Relaxed surfaces of Zr5Mg2O12 (P-1)

Miller indices refer to the conventional cell with roughly a = 6.2 Å, b = 6.2 Å, c = 6.2 Å, alpha = 99.6°, beta = 99.6°, gamma = 99.6°. A slab's termination, or an adsorbate's site, needn't be the most stable one. Unless it was free, the lattice is the bulk crystal's, which may come from another functional.

A (111) slab (8 Mg, 48 O and 20 Zr atoms), relaxed in r2SCAN:
76
Lattice="9.269 0 0 -4.396 8.2198 0 0 0 25.9598" pbc="T T F"
O -1.655 5.37 7.487
O 1.45 3.898 7.683
O 0.748 7.313 7.717
O 8.32 1.415 8.023
O 4.128 6.231 7.967
O 1.809 0.117 8.201
Zr 0.205 5.436 8.353
Zr -3.131 6.303 8.399
Mg 2.797 7.903 8.407
Zr 0.829 2.043 8.544
Zr 3.346 4.42 8.834
Zr 3.931 0.39 8.851
O 3.114 2.332 8.863
Mg 6.958 2.818 8.906
O 5.574 4.322 9.128
O 5.822 1.154 9.186
O -0.507 3.648 9.552
O 1.924 5.546 9.653
O -0.817 6.727 9.714
O 3.246 7.967 10.413
O -3.32 6.546 10.464
O 0.861 1.614 10.578
O 3.682 4.096 10.921
O 3.976 0.758 10.979
O 6.581 2.804 11.15
Zr 6.135 0.775 11.276
Mg 2.693 2.342 11.37
Zr 5.585 4.673 11.376
Zr -4.295 8.038 11.537
Zr -0.571 3.199 11.598
Mg 2.344 5.563 11.649
Zr -1.009 7.016 11.788
O -1.59 5.038 11.917
O 1.257 3.867 12.067
O 1.088 7.097 12.082
O 8.31 1.272 12.53
O 4.271 6.313 12.499
O -2.536 8.091 12.606
O 5.865 1.046 13.43
O 3.046 2.447 13.354
O 5.508 4.225 13.461
O -0.578 3.441 13.878
O -0.747 6.671 13.893
O 2.1 5.5 14.043
Zr 1.519 3.522 14.172
Mg -1.834 4.975 14.311
Zr 4.805 2.5 14.423
Zr 1.081 7.339 14.362
Zr 4.194 5.865 14.584
Mg -2.183 8.196 14.59
Zr 8.04 1.543 14.684
O 3.198 7.734 14.81
O 0.93 1.56 14.981
O -3.173 6.442 15.039
O 4.045 0.704 15.382
O 6.533 2.571 15.547
O 3.83 3.992 15.496
O 1.327 3.811 16.246
O -1.414 4.992 16.307
O 1.017 6.89 16.408
O 8.353 1.164 16.774
O 4.205 6.216 16.832
Zr 0.975 1.928 17.108
Zr -2.836 6.118 17.125
Mg 2.821 7.72 17.054
O -2.604 8.206 17.097
Zr 4.077 0.275 17.416
Mg 6.982 2.635 17.552
Zr 3.641 4.235 17.561
Zr 0.305 5.102 17.607
O 3.097 2.201 17.759
O 5.855 0.903 17.937
O 5.651 4.307 17.993
O -0.238 3.225 18.243
O -0.94 6.64 18.277
O 2.165 5.168 18.473

A (02-1) slab (8 Mg, 48 O and 20 Zr atoms), relaxed in r2SCAN:
76
Lattice="6.0184 0 0 2.8578 12.4973 0 0 0 26.009" pbc="T T F"
O 5.795 10.841 7.569
O 2.924 12.304 7.749
O 2.996 1.832 7.752
O 2.984 9.119 7.968
O 6.13 3.455 8.054
O 2.958 4.99 8.063
Zr 6.912 12.488 8.32
Zr 4.142 3.271 8.54
Zr 4.044 10.752 8.55
O 7.571 7.165 8.598
Mg 7.026 9.197 8.551
Mg 0.955 1.527 8.655
Zr 7.074 5.209 8.71
Zr 3.605 7.277 8.783
O 5.116 5.775 9.246
O 5.193 8.674 9.224
O 4.891 1.504 9.467
O 7.534 10.957 9.565
O 5.077 12.433 9.552
O 3.754 3.7 10.504
O 1.172 2.095 10.692
O 1.255 5.127 10.686
O 3.601 7.245 10.797
O 3.887 10.347 10.768
O 7.22 8.767 11.208
Zr 4.929 5.335 11.315
Zr 5.205 8.766 11.328
Mg 5.127 1.927 11.416
Zr 1.853 0.191 11.541
Zr 8.011 10.686 11.494
Zr 2.071 3.476 11.828
Mg 1.859 6.921 11.774
O 5.882 0.088 11.857
O 6.012 11.037 12.098
O 3.239 1.66 12.228
O 5.82 6.868 12.26
O 5.837 3.765 12.37
O 3.266 5.172 12.635
O 4.668 9.036 13.374
O 8.115 10.443 13.639
O 2.114 7.34 13.749
O 1.837 0.051 13.781
O 1.922 3.172 13.911
O 5.212 1.623 14.152
Mg 6.075 7.287 14.235
Zr 5.862 10.732 14.181
Zr 3.223 1.52 14.468
Zr 5.941 3.523 14.515
Mg 8.825 12.282 14.593
Zr 2.729 5.442 14.681
Zr 3.005 8.873 14.694
O 6.732 5.441 14.801
O 4.046 3.861 15.241
O 4.333 6.964 15.212
O 6.678 9.081 15.323
O 6.762 12.114 15.317
O 4.18 10.509 15.505
O 6.418 3.251 16.444
O 0.185 0.207 16.542
O 2.857 1.775 16.457
O 2.741 5.534 16.785
O 2.817 8.434 16.763
Zr 4.329 6.931 17.226
Zr 6.878 8.999 17.299
Mg 4.121 0.184 17.354
O 6.382 7.043 17.411
Zr 3.89 3.456 17.459
Mg 6.927 5.011 17.458
Zr 3.792 10.938 17.469
Zr 1.022 1.721 17.689
O 4.976 9.219 17.946
O 4.95 5.089 18.041
O 7.822 10.753 17.955
O 5.01 1.904 18.26
O 4.937 12.377 18.257
O 2.139 3.368 18.44

A (2-10) slab (8 Mg, 48 O and 20 Zr atoms), relaxed in r2SCAN:
76
Lattice="6.1809 0 0 -3.0094 12.6622 0 0 0 25.4326" pbc="T T F"
O 2.988 1.744 7.644
O 0.151 10.958 7.555
O -2.871 12.631 7.616
O 2.856 4.68 7.831
O 3.182 9.392 7.827
O 0.17 3.449 7.979
Zr 4.072 0.085 8.2
Mg 4.26 3.391 8.346
Zr 1.049 1.597 8.442
Zr 1.173 5.277 8.407
Zr -1.729 10.829 8.562
Mg 4.03 7.62 8.701
Zr 1.302 9.363 8.688
O 1.899 7.287 8.875
O -0.868 6.005 8.984
O -0.649 8.943 8.965
O 5.088 1.45 9.38
O 1.911 11.233 9.395
O -0.765 12.63 9.385
O 4.123 3.775 10.348
O 1.211 2.249 10.446
O 1.361 5.192 10.41
O -1.996 10.448 10.582
O 4 7.483 10.746
O 1.42 9.052 10.812
Zr -1.099 5.61 10.937
Mg -0.774 8.946 11.177
Zr 5.348 2.089 11.314
Zr 2.077 7.058 11.254
Mg 2.113 0.26 11.404
Zr 2.346 10.952 11.361
Zr 2.367 3.589 11.535
O 6.135 0.158 11.788
O 3.445 1.771 11.879
O 0.401 11.436 11.948
O -0.172 3.98 12.058
O 0.114 6.91 12.115
O 3.271 5.455 12.199
O -0.838 9.223 13.233
O 2.319 7.768 13.318
O 2.605 10.698 13.375
O 2.033 3.242 13.485
O 1.998 0.245 13.554
O 5.489 1.858 13.645
Zr 0.066 11.089 13.898
Mg 3.329 1.756 14.029
Zr 0.087 3.726 14.072
Zr -2.915 12.589 14.119
Zr 0.356 7.62 14.179
Mg 3.207 5.732 14.255
Zr 3.532 9.068 14.495
O 1.013 5.626 14.62
O -1.567 7.195 14.687
O 4.43 4.231 14.851
O 1.073 9.486 15.023
O 1.222 12.429 14.986
O -1.689 10.903 15.085
O 3.198 2.048 16.047
O 0.522 3.445 16.038
O 0.355 0.566 16.053
O 3.301 8.673 16.448
O 3.082 5.735 16.468
O 0.535 7.391 16.557
Zr 1.131 5.315 16.744
Mg -1.597 7.058 16.731
Zr 4.162 3.849 16.871
Zr 4.393 0.419 16.991
Zr 1.26 9.401 17.025
Mg -1.827 11.287 17.086
Zr 1.371 1.931 17.233
O 2.263 11.23 17.454
O -0.749 5.287 17.606
O -0.423 9.999 17.601
O 2.455 0.272 17.788
O 5.304 2.047 17.816
O 2.282 3.72 17.878

A (10-2) slab (8 Mg, 48 O and 20 Zr atoms), relaxed in r2SCAN:
76
Lattice="6.2651 0 0 -2.9282 12.3098 0 0 0 25.6542" pbc="T T F"
O 0.851 5.174 7.426
O 4.049 6.924 7.529
O 1.551 9.346 7.779
O 1.352 12.24 7.813
O 4.148 3.641 7.86
O -2.03 10.405 7.86
Mg 2.825 5.325 8.083
Mg -0.198 6.852 8.16
Zr 0.066 10.575 8.281
O 1.855 0.548 8.355
Zr 3.297 8.477 8.465
Zr 3.302 12.146 8.49
Zr 3.436 1.889 8.638
Zr -0.122 3.906 8.578
O 5.558 1.781 9.085
O -0.752 8.563 9.114
O 1.826 3.285 9.175
O 2.125 6.87 9.386
O -0.651 5.541 9.54
O 0.311 10.749 10.212
O 3.11 11.874 10.421
O 3.242 8.978 10.537
O 3.432 1.846 10.698
O -0.175 3.363 11.031
O 3.321 4.875 11.07
Zr -0.897 8.979 11.101
Zr 1.933 3.426 11.304
Zr 5.469 1.336 11.37
Zr 2.445 6.996 11.357
Mg -0.48 12.264 11.397
Zr -0.957 5.251 11.531
Mg 2.089 10.367 11.487
O 4.543 7.142 11.727
O 0.956 8.482 11.916
O 1.051 5.528 12.043
O 1.179 1.361 12.117
O -1.375 10.642 12.146
O 1.318 12.189 12.307
O 2.214 3.415 13.348
O 5.281 1.933 13.537
O 4.907 4.962 13.509
O 2.481 10.076 13.611
O 2.576 7.122 13.739
O -1.012 8.462 13.927
Zr -1.776 10.353 14.123
Mg 1.442 5.237 14.167
Zr 0.991 1.959 14.284
Mg 4.012 3.34 14.257
Zr 1.087 8.608 14.298
Zr 1.599 12.178 14.35
Zr 4.428 6.625 14.554
O 0.211 10.73 14.584
O -2.558 12.241 14.623
O 3.028 1.448 14.957
O 0.289 6.627 15.117
O 0.422 3.73 15.233
O 3.22 4.855 15.442
O -2.083 10.063 16.115
O 1.407 8.734 16.269
O 4.634 0.009 16.479
O 4.284 7.041 16.54
O 0.901 1.514 16.569
Zr 3.024 1.405 17.016
Zr -2.612 11.698 17.077
Zr 0.23 3.458 17.165
Zr 0.234 7.127 17.189
O 4.605 2.747 17.299
Zr 3.466 5.029 17.373
Mg 3.729 8.752 17.494
Mg 0.707 10.28 17.571
O 2.18 3.365 17.841
O -0.704 5.199 17.794
O -0.617 11.963 17.795
O 1.981 6.258 17.875
O -0.518 8.68 18.125
O 2.68 10.43 18.228
